Relaxed crystal structures

Mo5Sb4 (I4/m), relaxed in r2SCAN:
{"group": "I4/m", "cell": {"a": 10.153, "c": 3.458}, "sites": [["Mo", "2a", 0, 0, 0], ["Mo", "8h", 0.3088, 0.3852, 0], ["Sb", "8h", 0.0625, 0.289, 0]]}

HfTa4As4 (I4/m), relaxed in r2SCAN:
{"group": "I4/m", "cell": {"a": 9.964, "c": 3.44}, "sites": [["Hf", "2a", 0, 0, 0], ["Ta", "8h", 0.3018, 0.3648, 0], ["As", "8h", 0.0526, 0.281, 0]]}

Ta4ReSb4 (I4/m), relaxed in r2SCAN:
{"group": "I4/m", "cell": {"a": 10.059, "c": 3.836}, "sites": [["Re", "2a", 0, 0, 0], ["Ta", "8h", 0.3254, 0.3912, 0], ["Sb", "8h", 0.0621, 0.2897, 0]]}

Ta4VSb4 (I4/m), relaxed in r2SCAN:
{"group": "I4/m", "cell": {"a": 10.173, "c": 3.606}, "sites": [["V", "2a", 0, 0, 0], ["Ta", "8h", 0.3178, 0.3803, 0], ["Sb", "8h", 0.0572, 0.2932, 0]]}

TaMo4Sb4 (I4/m), relaxed in r2SCAN:
{"group": "I4/m", "cell": {"a": 10.239, "c": 3.435}, "sites": [["Ta", "2a", 0, 0, 0], ["Mo", "8h", 0.3061, 0.3816, 0], ["Sb", "8h", 0.0617, 0.2888, 0]]}

TaW4Sb4 (I4/m), relaxed in r2SCAN:
{"group": "I4/m", "cell": {"a": 10.208, "c": 3.455}, "sites": [["Ta", "2a", 0, 0, 0], ["W", "8h", 0.3068, 0.3818, 0], ["Sb", "8h", 0.0608, 0.2909, 0]]}

TaW4Ge4 (I4/m), relaxed in r2SCAN:
{"group": "I4/m", "cell": {"a": 9.619, "c": 3.259}, "sites": [["Ta", "2a", 0, 0, 0], ["W", "8h", 0.3049, 0.3646, 0], ["Ge", "8h", 0.0474, 0.2982, 0]]}

TaMo4Sn4 (I4/m), relaxed in r2SCAN:
{"group": "I4/m", "cell": {"a": 10.081, "c": 3.396}, "sites": [["Ta", "2a", 0, 0, 0], ["Mo", "8h", 0.3125, 0.3674, 0], ["Sn", "8h", 0.048, 0.3041, 0]]}

CsPt4Si4 (I4/m), relaxed in r2SCAN:
{"group": "I4/m", "cell": {"a": 9.096, "c": 4.176}, "sites": [["Cs", "2a", 0, 0, 0], ["Pt", "8h", 0.1578, 0.4095, 0], ["Si", "8h", 0.3377, 0.2195, 0]]}

HfMo4Sb4 (I4/m), relaxed in r2SCAN:
{"group": "I4/m", "cell": {"a": 10.368, "c": 3.395}, "sites": [["Hf", "2a", 0, 0, 0], ["Mo", "8h", 0.301, 0.3735, 0], ["Sb", "8h", 0.059, 0.2884, 0]]}
